Relaxed point defects in GaAl2O5 (Pnnm)

Each is one defect in a periodic cell, named by the atoms that it adds and removes. Nearby atoms may have rearranged, and its site needn't be the most stable one. Unless it was free, the lattice is the bulk crystal's, which may come from another functional.

Si in place of one O atom (Al16Ga8O39Si), loosely relaxed in r2SCAN:
64
Lattice="7.8383 0 5.8747 -7.8383 0 5.8747 0 -8.3445 5.8747" pbc="T T T"
Al -0.059 0.001 1.453
O 0.95 -0.787 2.863
Al -2.112 -1.836 3.063
O -3.31 -1.072 4.207
Al 0.004 -0.124 4.336
O -0.899 -1.782 4.369
O 2.447 -2.633 4.621
Ga -2.253 -1.814 5.664
O -0.728 -7.19 5.882
Ga 1.226 -6.048 5.878
Al -1.561 -5.546 5.939
O 2.659 -4.761 5.936
O -3.001 -3.462 5.886
O 0.035 -4.504 5.982
Al 1.377 -3.285 5.986
Si 2.759 -1.219 5.951
O 1.011 -1.121 5.984
O -5.338 -2.838 7.246
O 2.641 -2.492 7.204
Al -3.981 -4.222 7.331
Al 3.96 -4.226 7.342
O -1.442 -1.407 7.28
O 1.335 -7.019 7.4
O -2.612 -5.563 7.361
O 6.38 -1.383 7.366
Al -0.012 -0.081 7.366
Ga -2.696 -6.859 8.716
O 4.771 -3.309 8.718
O -3.884 -0.743 8.69
O -1.063 -7.707 8.826
O 3.854 -7.638 8.842
Al 2.277 -6.71 8.806
Ga 5.466 -6.515 8.842
O 3.091 -5.152 8.777
O -4.894 -5.061 8.807
O -3.238 -3.201 8.843
Ga -5.476 -1.882 8.774
Al -2.308 -1.699 8.78
O 0.997 -0.781 8.838
Ga 2.789 -1.317 9.095
O 1.337 -7.091 10.23
O -6.505 -6.976 10.207
Al -3.95 -4.287 10.234
Al 3.872 -4.172 10.239
O 2.493 -2.815 10.228
O -1.395 -1.401 10.228
O -2.813 -5.797 10.284
O 5.326 -5.475 10.317
Al -0.003 -0.013 10.259
O -0.174 -4.964 11.407
Al -1.718 -6.043 11.629
O -0.867 -7.601 11.663
Ga 1.459 -6.017 11.691
O 2.913 -4.969 11.703
O -3.023 -3.536 11.676
Al 1.55 -2.549 11.67
Ga -1.618 -2.39 11.737
O 0.723 -0.986 11.737
O -0.037 -3.554 11.839
O -2.595 -5.659 13.101
O 1.132 -6.899 13.232
O 3.523 -7.817 14.334
Al 2.207 -6.667 14.602
O -1.002 -7.674 14.679

Si in place of one O atom (Al16Ga8O39Si, charge +2), loosely relaxed in r2SCAN:
64
Lattice="7.8383 0 5.8747 -7.8383 0 5.8747 0 -8.3445 5.8747" pbc="T T T"
Al 0.024 -0.052 1.544
O 0.819 -0.923 3
O 2.409 -2.985 4.419
O -1.416 -1.428 4.388
Al -0.139 -0.11 4.383
O -0.403 -6.951 5.875
Ga 1.536 -6.455 5.874
Al -1.4 -5.441 5.874
O 2.592 -4.96 5.873
O -0.231 -3.944 5.873
O -3.101 -3.373 5.874
Al 1.496 -3.343 5.874
Ga -1.534 -2.5 5.874
O 0.863 -1.039 5.874
Si 2.336 -0.165 5.876
O -2.447 -5.431 7.289
Al -3.961 -4.196 7.319
O 2.409 -2.984 7.327
O -5.388 -2.882 7.291
Al 3.826 -4.247 7.407
O -1.416 -1.428 7.359
O 6.324 -1.25 7.364
Al -0.141 -0.109 7.366
O 1.586 -7.269 7.49
O -3.882 -7.729 8.483
O -3.922 -0.766 8.648
Ga -2.348 -6.509 8.733
O -4.769 -5.206 8.714
O 0.817 -0.923 8.749
O -0.839 -7.491 8.843
O -3.193 -3.263 8.826
O 4.645 -3.262 8.796
Ga -5.537 -1.938 8.828
Ga 2.299 -1.938 8.793
Al -2.368 -1.732 8.799
Al 5.47 -1.731 8.822
Al 2.413 -6.802 8.925
Ga 5.49 -6.51 8.89
O 3.069 -5.206 8.908
O 3.916 -0.767 8.97
O 3.956 -7.728 9.143
O -6.253 -7.269 10.133
Al -4.012 -4.248 10.215
Al 0.024 -0.051 10.207
O -2.738 -5.68 10.322
O 5.391 -5.431 10.334
Al 3.877 -4.196 10.303
O 2.448 -2.884 10.33
O -1.514 -1.251 10.258
O 1.553 -7.265 10.46
Al -1.779 -5.932 11.749
Ga 1.393 -5.868 11.748
O 2.961 -5.04 11.749
O -3.104 -3.527 11.748
O -0.102 -3.423 11.749
Al 1.526 -2.496 11.748
Ga -1.755 -2.301 11.748
O 0.668 -0.959 11.75
O -0.789 -7.412 11.75
O -0.211 -4.895 11.75
O 1.554 -7.266 13.037
O -2.738 -5.68 13.176
Al 2.414 -6.803 14.573
O -0.84 -7.492 14.655

Si in place of one O atom (Al16Ga8O39Si, charge +4), loosely relaxed in r2SCAN:
64
Lattice="7.8383 0 5.8747 -7.8383 0 5.8747 0 -8.3445 5.8747" pbc="T T T"
Al 0.06 -0.091 1.485
Al -2.289 -1.133 2.915
Ga 2.319 -1.847 3.114
O 0.798 -0.812 3.191
Ga -1.225 -3.667 3.835
O 2.399 -3.08 4.461
O -1.775 -0.977 4.608
O -0.314 -2.831 5.244
O 3.016 -5.036 5.923
Al 1.505 -3.601 5.893
O -2.92 -3.074 5.859
Si -1.682 -2.022 5.863
O -6.952 -0.937 5.921
O -0.746 -7.459 5.965
Ga 1.716 -6.342 5.968
Al -1.171 -5.776 6.058
O 0.414 -4.992 6.122
O -2.36 -5.292 7.243
Al 3.98 -4.213 7.302
O -1.376 -1.329 7.291
Al -3.822 -4.045 7.4
O 2.426 -3.064 7.351
O -5.23 -2.742 7.394
O 1.526 -7.197 7.544
O 6.631 -1.492 7.484
O -4.076 -7.592 8.514
O 3.852 -0.702 8.467
O -1.238 -7.677 8.734
Ga -2.566 -6.339 8.722
Ga 2.227 -1.834 8.669
O 0.865 -0.689 8.673
O -4.526 -5.201 8.784
Al 2.377 -6.646 8.945
Ga 5.358 -6.425 8.933
O -3.089 -3.134 8.872
Al -2.242 -1.591 8.882
O 3.441 -5.166 8.96
O 5.018 -3.038 8.984
O -3.867 -0.708 8.997
O 3.881 -7.61 9.223
Al -0.167 -8.048 10.159
O -6.438 -7.081 10.233
O 1.284 -6.869 10.28
O 5.951 -5.253 10.317
Al -3.848 -4.158 10.289
O 2.502 -2.724 10.27
O -1.212 -1.473 10.277
O -2.518 -5.547 10.361
Al 3.838 -3.926 10.357
Al 0.003 -0.046 10.37
O 0.015 -4.8 11.462
O -0.725 -7.403 11.798
Ga 1.598 -5.854 11.782
Al -1.533 -5.795 11.757
O 3.111 -4.84 11.761
O -3.004 -3.368 11.788
Al 1.676 -2.464 11.82
Ga -1.495 -2.39 11.806
O 0.105 -3.49 12.117
O 1.192 -6.735 13.327
O -2.345 -5.415 13.27
Al -0.144 -8.048 13.419
Al 2.273 -6.625 14.686
O -1.151 -7.658 14.823

Si in place of one O atom (Al16Ga8O39Si, charge -1, atomic moments summing to 0.9 μB), loosely relaxed in r2SCAN:
64
Lattice="7.8383 0 5.8747 -7.8383 0 5.8747 0 -8.3445 5.8747" pbc="T T T"
O 0.954 -0.789 2.846
Al -2.102 -1.848 3.037
O -3.285 -1.076 4.19
O -0.883 -1.816 4.34
Al 0.011 -0.14 4.333
O 2.458 -2.638 4.616
Ga -2.218 -1.82 5.659
O -0.736 -7.137 5.889
Ga 1.199 -6.034 5.881
Al -1.588 -5.49 5.937
O 2.647 -4.75 5.943
O -2.952 -3.497 5.867
O 0.027 -4.469 5.986
Al 1.377 -3.258 5.99
O 1.013 -1.168 5.994
Si 2.772 -1.209 5.968
O -5.207 -2.732 7.217
O 2.657 -2.486 7.215
Al -0.07 -8.316 7.321
Al -3.988 -4.208 7.323
Al 3.982 -4.244 7.327
O -1.424 -1.482 7.306
O 6.349 -1.334 7.346
O 1.312 -6.968 7.43
O -2.634 -5.566 7.364
Al -0.026 -0.1 7.356
Ga -2.719 -6.874 8.711
O 4.784 -3.327 8.709
O -1.062 -7.688 8.838
O 3.858 -7.64 8.825
Al 2.27 -6.719 8.84
Ga 5.466 -6.522 8.826
O 3.09 -5.157 8.78
O -4.925 -5.028 8.779
Ga -5.452 -1.866 8.78
Al -2.268 -1.722 8.831
O -3.849 -0.75 8.775
O 1.004 -0.753 8.83
O -3.206 -3.223 8.869
Ga 2.793 -1.302 9.1
O -6.553 -6.904 10.169
Al -3.949 -4.294 10.239
Al 3.852 -4.173 10.24
O 1.383 -7.161 10.275
O -2.923 -5.874 10.3
O 5.317 -5.485 10.301
O 2.498 -2.78 10.251
O -1.33 -1.451 10.269
Al 0.003 -0.001 10.262
O -0.299 -5.181 11.109
Al -1.73 -6.129 11.577
Ga 1.321 -5.9 11.645
O -0.95 -7.747 11.666
O 2.881 -4.959 11.7
O -3.008 -3.538 11.678
Al 1.552 -2.471 11.71
O 0.81 -0.847 11.732
Ga -1.489 -2.503 11.779
O 0.092 -3.395 12.137
O -2.596 -5.701 13.071
O 1.078 -6.875 13.191
O 3.483 -7.805 14.337
Al 2.163 -6.634 14.554
O -1.04 -7.727 14.682

Si in place of one O atom (Al16Ga8O39Si, charge +1, atomic moments summing to 0.5 μB), loosely relaxed in r2SCAN:
64
Lattice="7.8383 0 5.8747 -7.8383 0 5.8747 0 -8.3445 5.8747" pbc="T T T"
Al -0.054 -0.038 1.458
O 0.937 -0.781 2.884
Al -2.112 -1.784 3.07
O -3.31 -0.992 4.216
Al -0.003 -0.058 4.346
O -0.907 -1.729 4.392
O 2.274 -2.544 4.664
Ga -2.257 -1.759 5.681
Ga 1.247 -6.22 5.845
O 2.745 -4.904 5.849
O -0.703 -7.246 5.856
Al -1.54 -5.619 5.918
O 0.075 -4.648 5.933
Al 1.492 -3.632 5.938
O -3.027 -3.398 5.877
Si 2.482 -1.397 5.96
O 1.018 -0.725 5.96
O 2.436 -2.587 7.128
O -2.6 -5.559 7.329
Al -3.967 -4.203 7.304
O -5.328 -2.831 7.258
O -1.473 -1.339 7.297
O 1.35 -7.063 7.411
Al 4.041 -4.264 7.351
O 6.372 -1.381 7.355
Ga -2.689 -6.875 8.667
O 3.118 -5.132 8.74
O 4.74 -3.243 8.699
O -1.066 -7.713 8.802
O 3.857 -7.629 8.806
Al 2.288 -6.678 8.798
O -4.856 -5.066 8.798
Ga -5.487 -1.858 8.753
Al -2.305 -1.696 8.794
O 1.004 -0.776 8.792
Ga 5.472 -6.502 8.857
O -3.251 -3.192 8.866
O -3.892 -0.741 8.947
Ga 2.788 -1.191 9.242
O -6.43 -7.08 10.171
O 1.321 -7.007 10.199
O -2.758 -5.827 10.249
Al -3.84 -4.381 10.189
Al 3.876 -4.127 10.234
O 2.493 -2.778 10.226
O -1.361 -1.441 10.228
Al 0.001 -0.069 10.243
O 5.327 -5.447 10.32
O -0.185 -4.92 11.335
Al -1.697 -6.015 11.623
O -0.91 -7.562 11.662
Ga 1.436 -5.963 11.679
O 2.904 -4.931 11.687
O -3.051 -3.521 11.663
Al 1.555 -2.569 11.68
Ga -1.596 -2.413 11.743
O 0.744 -1.002 11.74
O -0.034 -3.563 11.899
O -2.539 -5.628 13.114
Al -0.043 -8.32 13.245
O 1.056 -6.756 13.259
O 3.516 -7.819 14.228
Al 2.212 -6.648 14.556
O -1.002 -7.66 14.716

Si in place of one O atom (Al16Ga8O39Si, charge +3, atomic moments summing to 0.7 μB), loosely relaxed in r2SCAN:
64
Lattice="7.8383 0 5.8747 -7.8383 0 5.8747 0 -8.3445 5.8747" pbc="T T T"
Al 0.02 -0.056 1.484
Al -2.337 -1.305 2.933
Ga 2.276 -1.88 3.111
O 0.781 -0.828 3.164
Ga -0.983 -3.785 3.63
O 2.397 -3.075 4.485
O -1.751 -0.99 4.579
O -0.231 -2.727 5.418
O -0.748 -7.417 5.942
O 3.039 -5.049 5.933
Al 1.415 -3.516 5.901
O -2.908 -3.044 5.916
Si -1.648 -2.019 5.869
Ga 1.711 -6.313 5.952
Al -1.213 -5.739 6.028
O 0.396 -4.987 6.048
O -2.352 -5.285 7.272
Al 3.973 -4.207 7.321
O -1.455 -1.248 7.304
Al -3.823 -4.055 7.407
O 2.401 -3.066 7.357
O -5.251 -2.765 7.393
O 6.547 -1.402 7.434
O 1.522 -7.188 7.526
O -4.039 -7.607 8.511
O 3.844 -0.719 8.525
O -1.137 -7.584 8.733
Ga -2.519 -6.354 8.737
Ga 2.22 -1.86 8.705
O 0.825 -0.74 8.69
O -4.541 -5.206 8.792
Al 2.374 -6.66 8.935
O -3.106 -3.161 8.89
Al -2.301 -1.617 8.865
Ga 5.34 -6.393 8.964
O 3.426 -5.189 8.951
O 5.018 -3.089 8.972
O -3.905 -0.723 8.964
O 3.879 -7.629 9.219
Al -0.167 -8.071 10.158
O -6.387 -7.124 10.235
O 1.312 -6.903 10.292
Al -3.874 -4.179 10.315
O 2.569 -2.751 10.287
O -1.295 -1.397 10.259
O -2.519 -5.547 10.371
O 5.769 -5.17 10.376
Al 3.979 -3.971 10.375
Al -0.013 -0.02 10.36
O 0.023 -4.83 11.519
O -0.72 -7.402 11.798
Ga 1.632 -5.871 11.782
Al -1.538 -5.802 11.771
O 3.145 -4.862 11.77
O -3.011 -3.361 11.794
Al 1.692 -2.46 11.798
Ga -1.518 -2.355 11.782
O 0.842 -0.955 11.789
O 0.101 -3.444 11.982
O 1.254 -6.815 13.301
O -2.366 -5.429 13.268
Al -0.153 -8.054 13.429
Al 2.3 -6.648 14.682
O -1.067 -7.512 14.844

Ag in place of one Al atom (AgAl15Ga8O40, charge -2), loosely relaxed in r2SCAN:
64
Lattice="7.8383 0 5.8747 -7.8383 0 5.8747 0 -8.3445 5.8747" pbc="T T T"
Al -0.031 -0.029 1.452
O 0.809 -0.87 2.937
O -1.704 -1.211 4.289
O 2.926 -2.783 4.367
Ga -1.466 -2.262 5.818
O 0.299 -0.949 5.836
O -0.842 -7.441 5.879
Al -1.722 -5.909 5.896
Ga 1.494 -5.897 5.89
O -0.191 -4.957 5.88
O 3.01 -4.893 5.939
O -2.861 -3.547 5.892
O 0.015 -3.483 5.867
Ag 1.972 -2.091 6.204
O -2.762 -5.743 7.277
Al -3.897 -4.186 7.345
O -5.129 -2.675 7.287
O 1.364 -7.009 7.35
Al 4.084 -4.288 7.424
O 6.389 -1.371 7.382
O -1.665 -1.194 7.367
O 3.548 -2.59 7.492
O 3.849 -7.711 8.487
O 3.874 -0.597 8.515
O -2.921 -3.399 8.748
Ga 2.342 -1.804 8.679
Al 5.317 -1.837 8.712
O -0.87 -7.469 8.756
Al 2.314 -6.682 8.769
Ga -2.442 -6.639 8.81
Ga 5.417 -6.639 8.846
O -4.829 -5.084 8.788
O 3.05 -5.095 8.805
Al -2.42 -1.742 8.825
O 0.82 -0.848 8.81
Ga -5.54 -1.862 8.877
O 5.112 -3.56 8.995
O -3.963 -0.695 9.147
O -4.02 -7.646 9.209
Al -0.16 -8.322 10.244
O 1.463 -7.099 10.228
Al -3.886 -4.231 10.235
O 2.719 -2.699 10.245
O -1.435 -1.351 10.22
O -6.497 -6.968 10.274
O -2.675 -5.648 10.276
Al 3.982 -4.22 10.298
Al -0.016 -0.008 10.294
O 5.044 -5.823 10.408
O -0.77 -7.135 11.714
Ga 1.501 -6.065 11.732
Al -1.706 -5.6 11.72
O -0.02 -4.852 11.7
O 2.839 -4.811 11.739
O -2.577 -3.767 11.737
O 0.193 -3.4 11.711
Al 1.779 -2.502 11.704
Ga -1.442 -2.346 11.735
O 0.788 -1.014 11.734
Al -0.149 -8.305 13.193
O 1.444 -7.092 13.246
O -2.61 -5.703 13.209
O -0.864 -7.49 14.717
Al 2.28 -6.658 14.719

Ag in place of one Al atom (AgAl15Ga8O40, atomic moments summing to 1.9 μB), loosely relaxed in r2SCAN:
64
Lattice="7.8383 0 5.8747 -7.8383 0 5.8747 0 -8.3445 5.8747" pbc="T T T"
Al -2.231 -1.652 2.994
O 1.166 -0.575 3.125
O 2.411 -2.93 4.442
O -1.189 -1.538 4.387
Al -0.013 -0.003 4.5
O -0.048 -4.822 5.552
Ga 1.537 -5.928 5.806
Al -1.612 -5.803 5.822
O 3.056 -5.013 5.86
O -3.06 -3.345 5.892
Al 1.582 -2.486 5.906
Ga -1.545 -2.409 5.917
O 0.861 -0.905 5.917
O 0.038 -3.505 6.205
Ag -0.016 -8.342 7.313
O -2.421 -5.449 7.318
Al -3.933 -4.171 7.336
O -5.441 -2.895 7.313
O 2.535 -2.846 7.306
O 1.261 -6.682 7.413
Al 3.908 -4.166 7.359
O 6.542 -1.654 7.412
O -1.333 -1.39 7.388
O -3.998 -7.622 8.742
O 3.806 -7.609 8.85
Ga -2.437 -6.46 8.832
Ga 5.414 -6.494 8.812
O -4.633 -5.199 8.802
O 3.137 -5.169 8.829
O 4.678 -3.162 8.835
O -3.233 -3.14 8.803
Ga -5.436 -1.887 8.828
Ga 2.401 -1.849 8.815
Al -2.299 -1.644 8.796
O -3.873 -0.72 8.77
O 0.978 -0.737 8.769
Al 2.209 -6.673 8.861
O 4.003 -0.728 8.886
O -1.214 -7.786 9.005
O -6.514 -6.951 10.212
O -1.348 -1.389 10.213
O 1.173 -6.814 10.255
O 5.285 -5.457 10.294
O -2.443 -5.416 10.319
Al -3.933 -4.17 10.296
Al 3.908 -4.17 10.262
O 2.526 -2.889 10.295
O 0.019 -3.514 11.43
O 6.89 -7.389 11.513
O 0.925 -0.951 11.517
O -3.084 -3.328 11.733
Al 1.585 -2.538 11.694
Ga -1.566 -2.412 11.683
O -0.882 -7.435 11.788
Al -1.607 -5.856 11.781
Ga 1.519 -5.936 11.783
O 3.036 -5.001 11.765
O -0.062 -4.839 12.065
Al -0.012 -8.342 13.213
O -2.552 -5.486 13.184
O 1.302 -6.945 13.261
O -1 -7.603 14.644
Al 2.27 -6.694 14.667
Al -0.011 -8.342 16.078

Ag in place of one Al atom (AgAl15Ga8O40, charge +2), loosely relaxed in r2SCAN:
64
Lattice="7.8383 0 5.8747 -7.8383 0 5.8747 0 -8.3445 5.8747" pbc="T T T"
Al -2.345 -1.707 3.01
O 0.879 -0.9 3.009
O 2.52 -2.847 4.44
O -1.357 -1.333 4.375
Al 0.02 -0.018 4.507
O -0.077 -4.872 5.738
O -0.816 -7.316 5.762
Ga 1.524 -5.97 5.783
Al -1.706 -5.711 5.843
O -2.865 -3.545 5.845
O 2.946 -4.905 5.885
Al 1.649 -2.512 5.902
Ga -1.533 -2.326 5.894
O 0.774 -0.997 5.91
O 0.067 -3.453 6.037
Ag -0.017 -8.333 7.341
O -2.564 -5.541 7.324
O -5.136 -2.693 7.28
O 2.664 -2.746 7.284
O 1.409 -6.96 7.356
Al -3.9 -4.167 7.361
Al 3.933 -4.162 7.352
O -1.474 -1.269 7.366
O 6.315 -1.305 7.36
O 3.87 -7.68 8.504
O -3.967 -7.674 8.569
Al 2.357 -6.66 8.829
Ga -2.453 -6.517 8.817
Ga 5.448 -6.545 8.775
O -4.737 -5.124 8.792
O 3.063 -5.091 8.783
O 4.771 -3.269 8.836
O -3.104 -3.226 8.841
Ga -5.372 -1.836 8.832
Ga 2.369 -1.819 8.798
Al -2.311 -1.674 8.83
O 0.895 -0.819 8.772
O -0.873 -7.452 8.923
O 3.954 -0.705 9.045
O -3.868 -0.661 9.122
O -6.405 -7.071 10.229
O -1.33 -1.358 10.231
Al 0.013 -0.015 10.192
O 1.474 -7.099 10.251
O 5.117 -5.676 10.32
O -2.639 -5.603 10.346
Al -3.934 -4.189 10.271
Al 3.899 -4.193 10.258
O 2.577 -2.806 10.293
O -0.067 -4.887 11.581
O -0.775 -7.351 11.732
Ga 1.532 -6.024 11.735
Al -1.646 -5.835 11.748
O -2.947 -3.443 11.728
Ga -1.521 -2.375 11.703
O 0.804 -1.027 11.676
O 2.883 -4.828 11.768
Al 1.694 -2.621 11.759
O 0.073 -3.476 11.924
Al -0.019 -8.335 13.214
O 1.342 -6.993 13.245
O -2.555 -5.511 13.183
Al 2.304 -6.675 14.645
O -0.908 -7.533 14.686

Ag in place of one Al atom (AgAl15Ga8O40, charge -1, atomic moments summing to 1 μB), loosely relaxed in r2SCAN:
64
Lattice="7.8383 0 5.8747 -7.8383 0 5.8747 0 -8.3445 5.8747" pbc="T T T"
Al -2.181 -1.54 3.025
O 1.275 -0.417 3.18
O 2.418 -2.894 4.433
O -1.058 -1.689 4.379
Al -0.036 -0.011 4.509
O -0.043 -4.817 5.55
Ga 1.545 -5.922 5.798
Al -1.605 -5.821 5.82
O 3.058 -4.988 5.849
O -3.052 -3.361 5.91
Ga -1.514 -2.458 5.921
Al 1.592 -2.473 5.911
O 0.88 -0.884 5.921
O 0.072 -3.53 6.265
Ag -0.002 -8.272 7.304
O -2.416 -5.5 7.332
Al -3.932 -4.18 7.347
O -5.447 -2.87 7.313
O 2.545 -2.84 7.31
O 1.263 -6.624 7.416
Al 3.924 -4.151 7.369
O 6.55 -1.608 7.409
O -1.331 -1.407 7.374
O -4.048 -7.63 8.711
O -3.862 -0.73 8.725
O 0.975 -0.731 8.721
Ga -2.451 -6.528 8.848
Ga 5.408 -6.494 8.818
O -4.654 -5.185 8.801
O 3.158 -5.218 8.838
O -3.214 -3.163 8.794
O 4.699 -3.115 8.84
Ga 2.387 -1.852 8.835
Ga -5.466 -1.838 8.82
Al -2.3 -1.657 8.779
O 3.816 -7.621 8.877
Al 2.173 -6.745 8.885
O 3.966 -0.731 8.902
O -1.424 -7.966 9.174
O -6.508 -6.942 10.203
Al 3.927 -4.173 10.245
O -1.375 -1.388 10.198
Al -0.004 -0.016 10.196
O 1.067 -6.715 10.252
O -2.447 -5.434 10.311
O 5.3 -5.439 10.293
Al -3.921 -4.163 10.29
O 2.53 -2.952 10.274
O 6.891 -7.376 11.447
O 0.015 -3.517 11.425
O 0.956 -1.01 11.369
O -3.062 -3.327 11.726
Al 1.592 -2.54 11.667
Ga -1.55 -2.376 11.698
O -0.902 -7.448 11.812
Al -1.612 -5.86 11.779
Ga 1.498 -5.899 11.786
O 3.045 -5.011 11.779
O -0.086 -4.822 12.106
Al -0.018 -8.339 13.207
O -2.557 -5.489 13.182
O 1.283 -6.921 13.252
O -1.007 -7.607 14.624
Al 2.254 -6.682 14.654

Ag in place of one Al atom (AgAl15Ga8O40, charge +1, atomic moments summing to 0.9 μB), loosely relaxed in r2SCAN:
64
Lattice="7.8383 0 5.8747 -7.8383 0 5.8747 0 -8.3445 5.8747" pbc="T T T"
Ag -0.02 -0.002 1.463
Al -2.376 -1.712 3.01
O 0.891 -0.914 3.044
O 2.552 -2.836 4.443
O -1.377 -1.329 4.374
Al 0.027 -0.025 4.484
O -0.077 -4.865 5.705
Ga 1.534 -5.975 5.797
Al -1.686 -5.744 5.832
O 2.946 -4.888 5.874
O -2.883 -3.521 5.852
Al 1.66 -2.512 5.895
Ga -1.532 -2.324 5.889
O 0.773 -0.999 5.912
O 0.071 -3.443 6.017
O -2.561 -5.55 7.309
Al 3.931 -4.168 7.349
O -5.143 -2.693 7.287
O 2.672 -2.73 7.288
O 6.174 -1.345 7.348
O 1.47 -6.875 7.365
Al -3.898 -4.165 7.357
O -1.474 -1.272 7.366
O 3.885 -7.68 8.524
O -3.967 -7.688 8.551
Al 2.364 -6.644 8.823
Ga -2.432 -6.541 8.798
Ga 5.455 -6.545 8.786
O -4.741 -5.116 8.785
O 3.073 -5.077 8.8
O -3.089 -3.239 8.831
Ga -5.38 -1.82 8.838
Ga 2.363 -1.816 8.811
Al -2.304 -1.683 8.833
O 0.889 -0.816 8.772
O -0.861 -7.458 8.916
O 4.757 -3.28 8.853
O -3.853 -0.667 9.129
O 3.928 -0.689 9.126
O -6.388 -7.066 10.224
O -1.325 -1.373 10.23
Al 0.009 -0.003 10.209
O 1.487 -7.092 10.254
O 5.125 -5.657 10.32
O -2.648 -5.632 10.329
Al -3.929 -4.198 10.27
Al 3.896 -4.193 10.262
O 2.563 -2.812 10.303
O 7.027 -7.304 11.594
O -0.072 -4.89 11.602
O -0.765 -7.348 11.728
Ga 1.529 -6.023 11.733
Al -1.655 -5.835 11.738
O -2.937 -3.487 11.713
Ga -1.552 -2.368 11.721
O 0.807 -1.019 11.675
O 2.89 -4.839 11.775
Al 1.678 -2.596 11.767
O 0.067 -3.467 11.918
Al -0.016 -8.334 13.21
O 1.352 -6.995 13.245
O -2.562 -5.53 13.181
Al 2.316 -6.673 14.644
O -0.901 -7.533 14.675

Ag in place of one Al atom (AgAl15Ga8O40, charge -3, atomic moments summing to 0.9 μB), loosely relaxed in r2SCAN:
64
Lattice="7.8383 0 5.8747 -7.8383 0 5.8747 0 -8.3445 5.8747" pbc="T T T"
O 0.789 -0.925 2.842
Al -2.298 -1.686 3.007
O 3.312 -1.042 4.059
O 2.156 -3.503 4.239
O -1.316 -1.425 4.417
Al 0.054 -0.046 4.382
Al -1.554 -5.787 5.839
O -0.04 -4.816 5.809
O -3.021 -3.304 5.828
O 4.55 -3.076 5.809
Ag 2.726 -1.854 5.791
O -0.793 -7.343 5.884
Ga 1.561 -5.884 5.92
O 0.827 -0.896 5.91
Ga -1.454 -2.346 6.038
O -0.124 -3.563 6.583
O -5.419 -2.916 7.233
Al -0.019 -8.312 7.326
O -2.425 -5.424 7.287
Al 3.958 -4.22 7.348
Al -3.89 -4.123 7.28
O 1.463 -7.056 7.361
O 2.51 -2.964 7.44
O 6.258 -1.185 7.37
O -1.556 -1.18 7.457
Al 2.619 -6.985 8.708
Ga 5.476 -6.44 8.666
O -4.515 -5.308 8.706
O -3.281 -3.049 8.736
O -3.969 -7.675 8.815
O -0.915 -7.501 8.843
Ga -2.383 -6.423 8.807
O 3.31 -5.316 8.763
O 4.708 -3.224 8.84
O 0.93 -0.717 8.823
Ga -5.729 -2.175 8.901
Ga 2.264 -1.914 8.886
Al -2.79 -1.262 8.863
O 3.929 -0.795 9.017
O 1.593 -7.198 10.136
Al -4.012 -4.235 10.2
O -1.581 -1.112 10.191
O -6.448 -6.906 10.264
O 5.385 -5.505 10.261
O -2.465 -5.348 10.298
Al 3.964 -4.218 10.284
O 2.371 -2.976 10.351
O 0.185 -5.071 11.089
Ga 1.655 -6.089 11.593
Al -1.37 -5.731 11.627
O -0.806 -7.403 11.69
O 3.151 -5.091 11.714
Ga -1.656 -2.157 11.683
O 0.73 -0.924 11.678
O -4.638 -5.141 11.801
Al 1.36 -2.575 11.757
O -0.245 -3.291 12.062
O -2.279 -5.288 13.081
Al -0.042 -8.302 13.206
O 1.399 -6.954 13.193
O -3.616 -7.853 14.304
O -0.8 -7.366 14.654
Al 2.285 -6.715 14.662
Al -0.041 -8.249 16.135

Ag in place of one Al atom (AgAl15Ga8O40, charge -4), loosely relaxed in r2SCAN:
64
Lattice="7.8383 0 5.8747 -7.8383 0 5.8747 0 -8.3445 5.8747" pbc="T T T"
Al -0.03 -0.039 1.472
Al -2.195 -1.688 2.889
O 1.013 -0.642 2.959
O 2.878 -2.637 4.135
O -1.306 -1.394 4.367
O -0.195 -3.639 5.078
Al -1.832 -6.022 5.739
O -0.319 -4.967 5.683
O -2.863 -3.614 5.818
Ga -1.508 -2.428 5.838
Ga 1.341 -5.911 5.852
O 2.635 -4.572 5.884
Ag 1.647 -2.71 5.903
O 0.891 -0.835 5.897
O -6.785 -0.726 5.958
Al -5.948 -2.276 6.131
O -2.632 -5.67 7.247
Al -3.872 -4.131 7.35
O -4.668 -2.332 7.314
O 6.561 -1.54 7.299
O 0.925 -6.634 7.446
O 2.996 -2.55 7.426
O -1.13 -1.649 7.438
Al 4.024 -4.172 7.452
O 3.244 -7.598 8.325
O -4.799 -5.06 8.723
O -1.117 -7.71 8.804
Ga -2.515 -6.562 8.812
Al 2.027 -6.463 8.819
O 2.892 -4.909 8.814
O -2.762 -3.534 8.836
Ga -4.936 -1.173 8.835
O 1.123 -0.575 8.774
O 4.867 -3.289 8.909
Ga 2.479 -1.734 8.933
Al -1.953 -1.973 8.992
O 4.062 -0.616 9.117
O -3.122 -0.759 9.383
O -6.435 -6.907 10.23
O 4.956 -5.893 10.243
Al -3.899 -4.104 10.209
Al 0.023 -8.302 10.292
O 1.161 -6.733 10.318
Al 3.857 -4.251 10.299
O -0.769 -1.872 10.293
Al 0.052 -0.089 10.317
O -3.052 -5.896 10.421
O 2.651 -2.681 10.447
O -0.662 -4.933 11.244
O 6.928 -7.528 11.678
O -1.018 -7.587 11.79
Al -1.899 -6.039 11.764
Ga 1.092 -5.394 11.796
O 2.895 -4.844 11.798
O -2.877 -3.606 11.791
Ga -1.036 -3 11.824
O 0.69 -3.428 12.495
Al -0.016 -8.299 13.221
O 1.099 -6.691 13.206
O -2.761 -5.782 13.272
O 3.769 -7.685 14.285
Al 2.189 -6.608 14.562
O -0.966 -7.717 14.727
Ga -2.806 -7.193 14.705
